Relaxed structures: Pnnm PtO2(100) on Pnma YCrO3(001)

3 cells of PtO2(100) on 1 of YCrO3(001), with [01-1] along [100]; the film is strained by +0.3% and −3.2% in the plane and +2.0% along its normal. The learned potential PET-MAD placed the film on the substrate, for up to three pairs of terminations. DFT then relaxed up to 6 Å on each side of the interface, with the rest of the substrate held and the rest of the film rigid, and the same atoms of each slab alone.

The interface (14 Cr, 102 O, 30 Pt and 14 Y atoms), relaxed in r2SCAN+rVV10:
160
Lattice="5.5269 0 0 0 7.5238 0 0 0 56" pbc="T T F"
O 1.85 0.173 7.618
O 1.851 3.59 7.615
O 0.123 5.643 8.021
Y 2.945 1.884 8.403
Y 2.452 5.644 8.421
Cr 0.182 3.793 8.517
Cr 0.181 7.495 8.519
O 5.232 1.882 8.687
O 3.908 4.142 9.475
O 3.91 7.143 9.475
O 1.081 4.106 10.188
O 1.082 7.176 10.187
O 2.55 1.881 10.549
Y 5.151 5.642 10.956
Cr 2.779 3.77 11.098
Cr 2.78 7.517 11.097
Y 0.353 1.881 11.182
O 2.974 5.643 11.649
O 4.425 0.43 12.127
O 4.425 3.331 12.128
O 1.667 0.408 12.713
O 1.667 3.354 12.713
O 0.196 5.643 13.164
Y 3.141 1.881 13.626
Cr 0 0 13.721
Cr 0 3.762 13.721
Y 2.386 5.643 13.816
O 5.331 1.881 14.278
O 3.859 4.17 14.729
O 3.859 7.116 14.729
O 1.096 4.17 15.327
O 1.096 7.116 15.327
O 2.567 1.881 15.777
Y 5.15 5.643 16.239
Cr 2.764 0 16.334
Cr 2.764 3.762 16.334
Y 0.377 1.881 16.43
O 2.96 5.643 16.891
O 4.431 0.408 17.342
O 4.431 3.354 17.342
O 1.667 0.408 17.94
O 1.667 3.354 17.94
O 0.196 5.643 18.391
Cr 0 0 18.948
Y 3.141 1.881 18.853
Cr 0 3.762 18.948
Y 2.386 5.643 19.043
O 5.331 1.881 19.505
O 3.877 4.148 19.969
O 3.864 7.133 19.973
O 1.099 4.183 20.519
O 1.083 7.133 20.566
O 2.563 1.855 21.003
Cr 2.74 3.728 21.537
Y 5.172 5.636 21.495
Cr 2.754 0.001 21.565
Y 0.306 1.834 21.672
O 2.943 5.627 22.02
O 4.409 0.388 22.671
O 4.323 3.356 22.749
O 1.548 3.217 22.979
O 1.633 0.358 23.219
O 0.203 5.641 23.638
Y 3.064 1.871 24.062
Cr 0.172 3.761 24.244
Y 2.533 5.749 24.165
Cr 5.516 7.484 24.376
O 5.338 1.895 24.957
O 3.771 7.199 25.148
O 1.752 4.098 25.284
O 4.714 4.298 25.893
O 1.144 6.805 25.855
O 2.793 1.874 26.22
Pt 4.576 2.498 26.838
Pt 0.886 4.985 26.838
Pt 2.772 0.017 26.874
O 4.561 0.62 27.529
O 0.831 3.137 27.527
O 2.721 5.597 27.459
O 1.783 0.59 28.504
O 3.661 3.114 28.494
O 5.458 5.657 28.46
Pt 1.842 2.497 29.133
Pt 3.68 5.007 29.123
Pt 5.518 7.517 29.155
O 0.055 1.881 29.795
O 1.884 4.386 29.771
O 3.718 6.895 29.781
O 2.812 1.877 30.765
O 4.652 4.392 30.765
O 0.965 6.89 30.777
Pt 4.606 2.502 31.416
Pt 0.922 5.005 31.415
Pt 2.761 7.514 31.417
O 4.562 0.607 32.054
O 0.878 3.115 32.054
O 2.72 5.623 32.054
O 1.8 0.609 33.055
O 3.643 3.116 33.055
O 5.485 5.624 33.055
Pt 1.837 2.501 33.702
Pt 3.679 5.008 33.702
Pt 5.522 7.516 33.702
O 0.029 1.886 34.347
O 1.871 4.394 34.347
O 3.713 6.902 34.347
O 2.793 1.887 35.353
O 4.636 4.395 35.353
O 0.951 6.903 35.353
Pt 4.6 2.502 35.998
Pt 0.916 5.01 35.998
Pt 2.758 7.517 35.998
O 4.562 0.607 36.645
O 0.878 3.115 36.645
O 2.72 5.623 36.645
O 1.8 0.609 37.645
O 3.643 3.116 37.645
O 5.485 5.624 37.645
Pt 1.837 2.501 38.293
Pt 3.679 5.008 38.293
Pt 5.522 7.516 38.293
O 0.029 1.886 38.938
O 1.871 4.394 38.938
O 3.713 6.902 38.938
O 2.793 1.887 39.944
O 4.636 4.395 39.944
O 0.951 6.903 39.944
Pt 4.6 2.502 40.589
Pt 0.916 5.01 40.589
Pt 2.758 7.517 40.589
O 4.562 0.607 41.236
O 0.878 3.115 41.236
O 2.72 5.623 41.236
O 1.8 0.609 42.236
O 3.643 3.116 42.236
O 5.485 5.624 42.236
Pt 1.837 2.501 42.884
Pt 3.679 5.008 42.884
Pt 5.522 7.516 42.884
O 0.04 1.88 43.544
O 1.883 4.388 43.544
O 3.725 6.896 43.544
O 2.804 1.883 44.516
O 4.646 4.391 44.516
O 0.962 6.899 44.516
Pt 4.606 2.504 45.187
Pt 0.922 5.012 45.187
Pt 2.764 7.52 45.187
O 4.583 0.6 45.84
O 0.899 3.108 45.84
O 2.741 5.616 45.84
O 1.831 0.611 46.826
O 3.673 3.119 46.826
O 5.515 5.627 46.826
Pt 0.016 0.011 47.464
Pt 1.858 2.519 47.464
Pt 3.701 5.027 47.464
O 0.272 1.751 48.334
O 2.114 4.259 48.334
O 3.956 6.767 48.334

The strained slab of Pnnm PtO2(100) alone (60 O and 30 Pt atoms), relaxed in r2SCAN+rVV10:
90
Lattice="5.5269 0 0 0 7.5238 0 0 0 35.84" pbc="T T F"
O 3.171 1.729 6.679
O 5.014 4.237 6.679
O 1.329 6.745 6.679
Pt 2.865 0.055 7.612
Pt 4.707 2.562 7.612
Pt 1.023 5.071 7.613
O 4.663 0.636 8.262
O 0.978 3.144 8.261
O 2.821 5.652 8.262
O 1.844 0.586 9.256
O 3.686 3.093 9.256
O 0.001 5.601 9.256
Pt 1.888 2.485 9.896
Pt 3.731 4.992 9.897
Pt 0.046 7.501 9.897
O 0.098 1.856 10.559
O 1.94 4.364 10.559
O 3.783 6.872 10.559
O 2.853 1.851 11.541
O 4.695 4.359 11.541
O 1.01 6.867 11.541
Pt 4.648 2.474 12.189
Pt 0.964 4.982 12.189
Pt 2.806 7.49 12.189
O 4.607 0.582 12.826
O 0.922 3.09 12.826
O 2.764 5.598 12.826
O 1.845 0.583 13.826
O 3.687 3.091 13.826
O 0.002 5.599 13.826
Pt 1.881 2.475 14.474
Pt 3.724 4.983 14.474
Pt 0.039 7.491 14.474
O 0.073 1.861 15.119
O 1.915 4.369 15.119
O 3.758 6.877 15.119
O 2.838 1.862 16.125
O 4.68 4.37 16.125
O 0.996 6.878 16.125
Pt 4.645 2.476 16.77
Pt 0.96 4.984 16.77
Pt 2.803 7.492 16.77
O 4.607 0.582 17.417
O 0.922 3.09 17.417
O 2.764 5.598 17.417
O 1.845 0.583 18.417
O 3.687 3.091 18.417
O 0.002 5.599 18.417
Pt 1.881 2.475 19.065
Pt 3.724 4.983 19.065
Pt 0.039 7.491 19.065
O 0.073 1.861 19.71
O 1.915 4.369 19.71
O 3.758 6.877 19.71
O 2.838 1.862 20.715
O 4.68 4.37 20.715
O 0.996 6.878 20.715
Pt 4.645 2.476 21.361
Pt 0.96 4.984 21.361
Pt 2.803 7.492 21.361
O 4.607 0.582 22.008
O 0.922 3.09 22.008
O 2.764 5.598 22.008
O 1.845 0.583 23.008
O 3.687 3.091 23.008
O 0.002 5.599 23.008
Pt 1.881 2.475 23.656
Pt 3.724 4.983 23.656
Pt 0.039 7.491 23.656
O 0.085 1.855 24.316
O 1.927 4.362 24.316
O 3.769 6.87 24.316
O 2.848 1.858 25.288
O 4.691 4.366 25.288
O 1.006 6.874 25.288
Pt 4.651 2.478 25.958
Pt 0.966 4.986 25.958
Pt 2.808 7.494 25.958
O 4.628 0.575 26.612
O 0.943 3.083 26.612
O 2.785 5.591 26.612
O 1.875 0.586 27.598
O 3.717 3.094 27.598
O 0.033 5.602 27.598
Pt 1.903 2.494 28.236
Pt 3.745 5.002 28.236
Pt 0.06 7.51 28.236
O 0.316 1.726 29.106
O 2.158 4.233 29.106
O 4.001 6.741 29.106
